Relaxed structures: R-3m PdCoO2(01-12) on Fm-3m Cu(100)

4 cells of PdCoO2(01-12) on 11 of Cu(100), with [2-1-10] along [01-3]; the film is strained by +3.1% and −1.6% in the plane and −0.5% along its normal. The learned potential PET-MAD placed the film on the substrate, for up to three pairs of terminations. DFT then relaxed up to 6 Å on each side of the interface, with the rest of the substrate held and the rest of the film rigid, and the same atoms of each slab alone.

The interface (20 Co, 77 Cu, 40 O and 20 Pd atoms), relaxed in r2SCAN+rVV10:
157
Lattice="2.5239 5.0479 0 -10.0957 7.5718 0 0 0 35.84" pbc="T T F"
Cu -2.524 2.523 6.635
Cu 0 2.523 6.635
Cu -5.048 5.047 6.635
Cu -2.524 5.047 6.635
Cu 0 5.047 6.635
Cu 2.524 5.047 6.635
Cu -7.572 7.571 6.635
Cu -5.048 7.571 6.635
Cu -2.524 7.57 6.635
Cu -7.572 10.095 6.635
Cu -5.048 10.095 6.635
Cu -1.263 1.261 8.353
Cu -3.787 3.785 8.353
Cu -1.263 3.784 8.353
Cu 1.261 3.784 8.353
Cu -6.31 6.308 8.353
Cu -3.787 6.308 8.353
Cu -1.263 6.308 8.353
Cu -8.834 8.832 8.353
Cu -6.31 8.832 8.353
Cu -3.787 8.832 8.353
Cu -6.31 11.356 8.353
Cu 0.001 0.001 10.131
Cu -2.523 2.525 10.131
Cu 0.001 2.525 10.131
Cu -5.047 5.049 10.131
Cu -2.523 5.049 10.131
Cu 0.001 5.049 10.131
Cu -7.571 7.573 10.131
Cu -5.047 7.573 10.131
Cu -2.523 7.573 10.131
Cu -7.571 10.097 10.131
Cu -5.047 10.097 10.131
Cu -1.262 1.262 11.885
Cu -3.786 3.786 11.885
Cu -1.262 3.786 11.885
Cu 1.262 3.786 11.885
Cu -6.31 6.31 11.885
Cu -3.786 6.31 11.885
Cu -1.262 6.31 11.885
Cu -8.834 8.834 11.885
Cu -6.31 8.834 11.885
Cu -3.786 8.834 11.885
Cu -6.31 11.358 11.885
Cu -7.57 10.095 13.649
Cu -5.048 10.097 13.648
Cu -2.523 2.528 13.651
Cu -0.004 2.528 13.654
Cu -5.049 5.046 13.654
Cu 0 5.047 13.652
Cu -2.526 5.051 13.652
Cu -7.573 7.577 13.657
Cu -5.051 7.577 13.656
Cu -2.52 7.565 13.651
Cu -7.568 12.607 13.658
Cu -1.26 1.243 15.411
Cu -3.788 3.789 15.43
Cu -1.275 3.796 15.425
Cu 1.271 3.774 15.446
Cu -6.318 6.305 15.414
Cu -3.775 6.313 15.435
Cu -1.264 6.318 15.434
Cu -8.833 8.843 15.423
Cu -3.779 8.821 15.423
Cu -6.318 8.856 15.438
Cu -6.305 11.35 15.443
Cu 0.018 2.504 17.144
Cu -0.065 5.083 17.138
Cu -5.074 7.582 17.12
Cu -2.524 2.561 17.171
Cu -5.009 5.037 17.156
Cu -10.043 7.546 17.183
Cu -2.473 7.547 17.235
Cu -7.603 7.601 17.206
Cu -5.057 10.137 17.178
Cu -2.558 5.044 17.268
Cu -7.564 10.072 17.286
O -0.916 2.2 18.882
O -4.076 9.772 18.887
O 0.355 4.706 18.965
O -5.321 7.224 18.979
Pd -4.803 3.933 19.449
Co -1.314 3.955 19.392
Co -6.988 6.468 19.407
Pd -3.521 6.452 19.42
Co -0.04 6.463 19.414
Pd -9.197 8.98 19.393
Co -5.728 8.993 19.409
Pd -7.954 11.507 19.467
O -2.985 3.192 19.918
O -1.714 5.72 19.92
O -7.396 8.237 19.92
O -6.138 10.769 19.923
O -0.899 3.737 21.253
O -6.575 6.261 21.266
O 0.37 6.267 21.264
O -5.313 8.79 21.258
Pd -0.36 0.468 21.766
Co -2.568 2.986 21.752
Pd 0.892 2.981 21.767
Pd -4.781 5.511 21.772
Co -1.306 5.508 21.755
Co -6.986 8.032 21.756
Pd -3.521 8.031 21.764
Co -5.724 10.557 21.755
O -2.981 4.757 22.265
O -8.66 7.281 22.265
O -1.72 7.279 22.265
O -7.4 9.803 22.265
O -2.152 2.775 23.588
O -0.89 5.298 23.588
O -6.568 7.823 23.589
O -5.307 10.346 23.589
Pd -0.357 2.021 24.094
Pd -6.036 4.545 24.094
Co -2.565 4.546 24.095
Pd 0.905 4.545 24.094
Co -8.244 7.07 24.095
Pd -4.774 7.069 24.094
Co -1.303 7.07 24.095
Co -6.982 9.594 24.095
O -4.237 3.791 24.606
O -2.975 6.315 24.606
O -8.654 8.838 24.606
O -7.392 11.362 24.606
O -2.151 4.336 25.924
O -7.83 6.86 25.924
O -0.889 6.86 25.924
O -6.568 9.384 25.924
Co -3.822 3.58 26.443
Pd -0.354 3.587 26.407
Pd -6.033 6.111 26.407
Co -2.56 6.104 26.443
Pd 0.907 6.111 26.407
Co -8.238 8.628 26.443
Pd -4.771 8.635 26.407
Co -6.976 11.152 26.443
O -4.234 5.352 26.923
O -9.913 7.876 26.923
O -2.972 7.876 26.923
O -8.651 10.399 26.923
O -3.442 3.389 28.313
O -2.18 5.913 28.313
O -7.859 8.437 28.313
O -6.597 10.961 28.313
Pd -1.582 2.622 28.699
Pd -0.32 5.146 28.699
Co -3.933 5.194 28.727
Co -9.612 7.718 28.727
Pd -5.999 7.67 28.699
Co -2.671 7.718 28.727
Co -8.35 10.242 28.727
Pd -4.737 10.194 28.699
O 0.163 1.875 29.243
O -5.516 4.399 29.243
O 1.425 4.399 29.243
O -4.254 6.923 29.243

The strained slab of R-3m PdCoO2(01-12) alone (20 Co, 40 O and 20 Pd atoms), relaxed in r2SCAN+rVV10:
80
Lattice="2.5239 5.0479 0 -10.0957 7.5718 0 0 0 24" pbc="T T F"
O -0.893 2.18 6.862
O 0.368 4.704 6.862
O -5.31 7.228 6.862
O -4.048 9.752 6.862
Co -1.22 3.911 7.373
Pd -4.823 3.955 7.397
Co -6.899 6.435 7.373
Co 0.042 6.435 7.373
Pd -3.561 6.479 7.397
Pd -9.24 9.002 7.397
Co -5.637 8.959 7.373
Pd -7.978 11.526 7.397
O -2.968 3.191 7.806
O -1.706 5.715 7.806
O -7.385 8.239 7.806
O -6.123 10.763 7.806
O -0.906 3.749 9.179
O -6.585 6.273 9.178
O 0.356 6.273 9.179
O -5.323 8.797 9.179
Pd -0.374 0.47 9.68
Co -2.585 2.997 9.654
Pd 0.888 2.994 9.68
Pd -4.791 5.518 9.68
Co -1.323 5.521 9.654
Co -7.001 8.045 9.654
Pd -3.529 8.041 9.68
Co -5.739 10.569 9.654
O -2.998 4.768 10.168
O -8.677 7.292 10.168
O -1.736 7.292 10.168
O -7.415 9.815 10.168
O -2.172 2.788 11.495
O -0.91 5.311 11.495
O -6.589 7.835 11.495
O -5.327 10.359 11.495
Pd -0.375 2.033 12
Pd -6.054 4.557 12
Co -2.583 4.558 12.001
Pd 0.887 4.557 12
Co -8.261 7.082 12.001
Pd -4.792 7.081 12
Co -1.321 7.082 12.001
Co -7 9.606 12.001
O -4.255 3.803 12.512
O -2.993 6.327 12.512
O -8.672 8.851 12.512
O -7.41 11.375 12.512
O -2.169 4.348 13.83
O -7.848 6.872 13.83
O -0.907 6.872 13.83
O -6.586 9.396 13.83
Co -3.839 3.592 14.349
Pd -0.372 3.599 14.313
Pd -6.051 6.123 14.313
Co -2.577 6.116 14.349
Pd 0.89 6.123 14.313
Co -8.256 8.64 14.349
Pd -4.789 8.647 14.313
Co -6.994 11.164 14.349
O -4.252 5.364 14.829
O -9.931 7.888 14.829
O -2.99 7.888 14.829
O -8.669 10.412 14.829
O -3.46 3.401 16.219
O -2.198 5.925 16.219
O -7.877 8.449 16.219
O -6.615 10.973 16.219
Pd -1.6 2.635 16.605
Co -3.951 5.206 16.633
Pd -0.338 5.159 16.605
Co -9.63 7.73 16.633
Pd -6.017 7.682 16.605
Co -2.689 7.73 16.633
Pd -4.755 10.206 16.605
Co -8.368 10.254 16.633
O 0.145 1.887 17.149
O -5.534 4.411 17.149
O 1.407 4.411 17.149
O -4.272 6.935 17.149
